Relaxed structures: Fm-3m NaCl(100) on Fm-3m KI(110)

9 cells of NaCl(100) on 4 of KI(110), with [01-2] along [1-1-1]; the film is strained by +3.1% and −2.8% in the plane and +0.1% along its normal. The learned potential PET-MAD placed the film on the substrate, for up to three pairs of terminations. DFT then relaxed up to 6 Å on each side of the interface, with the rest of the substrate held and the rest of the film rigid, and the same atoms of each slab alone.

The interface (63 Cl, 32 I, 32 K and 63 Na atoms), relaxed in r2SCAN+rVV10:
190
Lattice="9.9177 7.0129 0 -9.9177 7.0129 0 0 0 50.4" pbc="T T F"
I -7.434 7.013 6.613
I -2.475 7.013 6.613
I 2.484 7.013 6.613
I 7.442 7.013 6.613
K -2.479 3.503 6.725
K 2.48 3.503 6.725
K -2.479 10.516 6.725
K 2.48 10.516 6.725
K 0.004 0.001 9.034
K -4.955 7.014 9.034
K 0.004 7.014 9.034
K 4.963 7.014 9.034
I -4.959 3.508 9.076
I 0 3.509 9.076
I 4.958 3.508 9.076
I 0 10.521 9.076
K -2.479 3.506 11.552
K 2.479 3.506 11.552
I -7.438 7.013 11.552
I -2.479 7.013 11.552
I 2.479 7.013 11.552
I 7.438 7.013 11.552
K -2.479 10.519 11.552
K 2.479 10.519 11.552
K 0 0 14.032
I -4.959 3.506 14.032
I 0 3.506 14.032
I 4.959 3.506 14.032
K -4.959 7.013 14.032
K 0 7.013 14.032
K 4.959 7.013 14.032
I 0 10.519 14.032
K -2.479 3.506 16.511
K 2.479 3.506 16.511
I -7.438 7.013 16.511
I -2.479 7.013 16.511
I 2.479 7.013 16.511
I 7.438 7.013 16.511
K -2.479 10.519 16.511
K 2.479 10.519 16.511
K 0 0 18.99
I -4.959 3.506 18.99
I 0 3.506 18.99
I 4.959 3.506 18.99
K -4.959 7.013 18.99
K 0 7.013 18.99
K 4.959 7.013 18.99
I 0 10.519 18.99
K -2.493 3.515 21.458
K 2.486 3.509 21.454
I -7.394 7.018 21.521
I -2.514 7.018 21.536
I 2.453 7.018 21.466
I 7.458 7.016 21.46
K -2.467 10.52 21.478
K 2.466 10.527 21.475
K 0.015 0.045 23.846
I -0.003 3.521 23.823
I 4.955 3.556 23.848
K 4.957 7.008 23.795
K -0.006 7.01 23.879
I 4.952 10.466 23.855
I 0.002 10.551 23.916
K -4.964 7.015 24.037
Cl 0.483 0.646 26.925
Na -0.059 3.47 26.941
Na 5.428 4.158 26.934
Cl -0.61 6.293 26.929
Cl 4.898 6.978 26.918
Na 4.365 9.797 26.925
Cl -6.153 5.559 26.975
Cl -3.893 8.382 26.973
Na -1.161 9.069 27.044
Na 1.025 11.882 27.003
Cl 1.663 9.203 27.127
Cl -1.791 11.738 27.14
Cl -2.774 3.045 27.176
Cl 2.662 3.878 27.173
Na -3.328 5.69 27.196
Na 7.628 7.394 27.25
Na -6.721 8.241 27.207
Na 2.172 6.54 27.253
Na 0.485 0.73 29.817
Cl -0.06 3.465 29.826
Cl 5.438 4.237 29.822
Na -6.133 5.41 29.811
Na -0.609 6.199 29.814
Na 4.898 6.973 29.813
Na -3.91 8.533 29.816
Cl -1.164 8.919 29.839
Cl 4.356 9.707 29.818
Cl 1.04 12.036 29.827
Na -2.811 3.076 29.882
Na 2.689 3.852 29.883
Cl -3.365 5.808 29.891
Cl 2.146 6.581 29.924
Cl 7.649 7.361 29.924
Cl -6.677 8.134 29.896
Na 1.608 9.312 29.852
Na -1.727 11.645 29.858
Cl 0.489 0.74 32.637
Cl -2.817 3.077 32.637
Na -0.062 3.467 32.637
Cl 2.693 3.856 32.637
Na 5.448 4.246 32.637
Cl -6.123 5.415 32.637
Na -3.368 5.804 32.637
Cl -0.613 6.194 32.637
Na 2.142 6.584 32.637
Cl 4.897 6.973 32.637
Na 7.652 7.363 32.637
Na -6.674 8.142 32.637
Cl -3.919 8.532 32.637
Na -1.164 8.921 32.637
Cl 1.591 9.311 32.637
Na 4.346 9.7 32.637
Cl -1.715 11.649 32.637
Na 1.04 12.038 32.637
Na 0.489 0.74 35.416
Na -2.817 3.077 35.416
Cl -0.062 3.467 35.416
Na 2.693 3.856 35.416
Cl 5.448 4.246 35.416
Na -6.123 5.415 35.416
Cl -3.368 5.804 35.416
Na -0.613 6.194 35.416
Cl 2.142 6.584 35.416
Na 4.897 6.973 35.416
Cl 7.652 7.363 35.416
Cl -6.674 8.142 35.416
Na -3.919 8.532 35.416
Cl -1.164 8.921 35.416
Na 1.591 9.311 35.416
Cl 4.346 9.7 35.416
Na -1.715 11.649 35.416
Cl 1.04 12.038 35.416
Cl 0.489 0.74 38.194
Cl -2.817 3.077 38.194
Na -0.062 3.467 38.194
Cl 2.693 3.856 38.194
Na 5.448 4.246 38.194
Cl -6.123 5.415 38.194
Na -3.368 5.804 38.194
Cl -0.613 6.194 38.194
Na 2.142 6.584 38.194
Cl 4.897 6.973 38.194
Na 7.652 7.363 38.194
Na -6.674 8.142 38.194
Cl -3.919 8.532 38.194
Na -1.164 8.921 38.194
Cl 1.591 9.311 38.194
Na 4.346 9.7 38.194
Cl -1.715 11.649 38.194
Na 1.04 12.038 38.194
Na 0.501 0.748 40.989
Na -2.805 3.085 40.989
Cl -0.059 3.469 40.959
Na 2.705 3.865 40.989
Cl 5.45 4.248 40.959
Na -6.111 5.423 40.989
Cl -3.365 5.807 40.959
Na -0.601 6.202 40.989
Cl 2.144 6.586 40.959
Na 4.909 6.981 40.989
Cl 7.654 7.365 40.959
Cl -6.671 8.144 40.959
Na -3.907 8.54 40.989
Cl -1.161 8.923 40.959
Na 1.603 9.319 40.989
Cl 4.349 9.703 40.959
Na -1.703 11.657 40.989
Cl 1.043 12.04 40.959
Na -0.058 3.47 43.695
Na 5.451 4.25 43.695
Na -3.364 5.808 43.695
Na 2.146 6.587 43.695
Na 7.655 7.366 43.695
Na -6.67 8.146 43.695
Na -1.16 8.925 43.695
Na 4.35 9.704 43.695
Na 1.044 12.042 43.695
Cl 0.492 0.741 43.8
Cl -2.814 3.079 43.8
Cl 2.696 3.858 43.8
Cl -6.12 5.416 43.8
Cl -0.61 6.196 43.8
Cl 4.9 6.975 43.8
Cl -3.916 8.533 43.8
Cl 1.594 9.312 43.8
Cl -1.712 11.65 43.8

The strained slab of Fm-3m NaCl(100) alone (63 Cl and 63 Na atoms), relaxed in r2SCAN+rVV10:
126
Lattice="9.9177 7.0129 0 -9.9177 7.0129 0 0 0 30.24" pbc="T T F"
Cl 0.494 0.747 6.744
Cl -2.814 3.084 6.737
Cl 2.698 3.864 6.737
Cl -6.118 5.422 6.743
Cl -0.61 6.201 6.744
Cl 4.901 6.98 6.743
Cl -3.915 8.54 6.744
Cl 1.593 9.32 6.74
Cl -1.708 11.655 6.739
Na -0.058 3.475 6.849
Na 5.456 4.254 6.849
Na -3.362 5.809 6.848
Na 7.657 7.372 6.849
Na -1.162 8.932 6.85
Na 1.048 12.045 6.849
Na 2.145 6.592 6.85
Na -6.671 8.156 6.85
Na 4.348 9.709 6.85
Na 0.492 0.746 9.539
Na -2.814 3.084 9.542
Na 2.696 3.862 9.541
Na -6.122 5.42 9.54
Na -0.612 6.199 9.54
Na 4.899 6.978 9.538
Na -3.914 8.538 9.541
Na 1.595 9.319 9.542
Na -1.713 11.653 9.542
Cl -0.06 3.472 9.576
Cl 5.451 4.252 9.576
Cl -3.367 5.808 9.576
Cl 2.143 6.589 9.574
Cl 7.653 7.368 9.574
Cl -6.672 8.148 9.576
Cl -1.161 8.926 9.577
Cl 4.347 9.705 9.577
Cl 1.041 12.043 9.577
Cl 0.489 0.743 12.341
Cl -2.817 3.08 12.341
Na -0.062 3.47 12.341
Cl 2.693 3.86 12.341
Na 5.448 4.249 12.341
Cl -6.122 5.418 12.341
Na -3.368 5.808 12.341
Cl -0.613 6.197 12.341
Na 2.142 6.587 12.341
Cl 4.897 6.976 12.341
Na 7.652 7.366 12.341
Na -6.673 8.145 12.341
Cl -3.918 8.535 12.341
Na -1.164 8.924 12.341
Cl 1.591 9.314 12.341
Na 4.346 9.704 12.341
Cl -1.715 11.652 12.341
Na 1.04 12.041 12.341
Na 0.489 0.743 15.119
Na -2.817 3.08 15.119
Cl -0.062 3.47 15.119
Na 2.693 3.86 15.119
Cl 5.448 4.249 15.119
Na -6.122 5.418 15.119
Cl -3.368 5.808 15.119
Na -0.613 6.197 15.119
Cl 2.142 6.587 15.119
Na 4.897 6.976 15.119
Cl 7.652 7.366 15.119
Cl -6.673 8.145 15.119
Na -3.918 8.535 15.119
Cl -1.164 8.924 15.119
Na 1.591 9.314 15.119
Cl 4.346 9.704 15.119
Na -1.715 11.652 15.119
Cl 1.04 12.041 15.119
Cl 0.489 0.743 17.897
Cl -2.817 3.08 17.897
Na -0.062 3.47 17.897
Cl 2.693 3.86 17.897
Na 5.448 4.249 17.897
Cl -6.122 5.418 17.897
Na -3.368 5.808 17.897
Cl -0.613 6.197 17.897
Na 2.142 6.587 17.897
Cl 4.897 6.976 17.897
Na 7.652 7.366 17.897
Na -6.673 8.145 17.897
Cl -3.918 8.535 17.897
Na -1.164 8.924 17.897
Cl 1.591 9.314 17.897
Na 4.346 9.704 17.897
Cl -1.715 11.652 17.897
Na 1.04 12.041 17.897
Na 0.501 0.751 20.692
Na -2.804 3.089 20.692
Cl -0.059 3.472 20.662
Na 2.705 3.868 20.692
Cl 5.451 4.251 20.662
Na -6.11 5.426 20.692
Cl -3.365 5.81 20.662
Na -0.601 6.205 20.692
Cl 2.145 6.589 20.662
Na 4.909 6.985 20.692
Cl 7.655 7.368 20.662
Cl -6.671 8.147 20.662
Na -3.906 8.543 20.692
Cl -1.161 8.927 20.662
Na 1.603 9.322 20.692
Cl 4.349 9.706 20.662
Na -1.703 11.66 20.692
Cl 1.043 12.043 20.662
Na -0.058 3.473 23.398
Na 5.452 4.253 23.398
Na -3.364 5.811 23.398
Na 2.146 6.59 23.398
Na 7.656 7.37 23.398
Na -6.67 8.149 23.398
Na -1.16 8.928 23.398
Na 4.35 9.707 23.398
Na 1.044 12.045 23.398
Cl 0.492 0.744 23.503
Cl -2.814 3.082 23.503
Cl 2.696 3.861 23.503
Cl -6.119 5.42 23.503
Cl -0.61 6.199 23.503
Cl 4.9 6.978 23.503
Cl -3.916 8.536 23.503
Cl 1.594 9.316 23.503
Cl -1.712 11.653 23.503
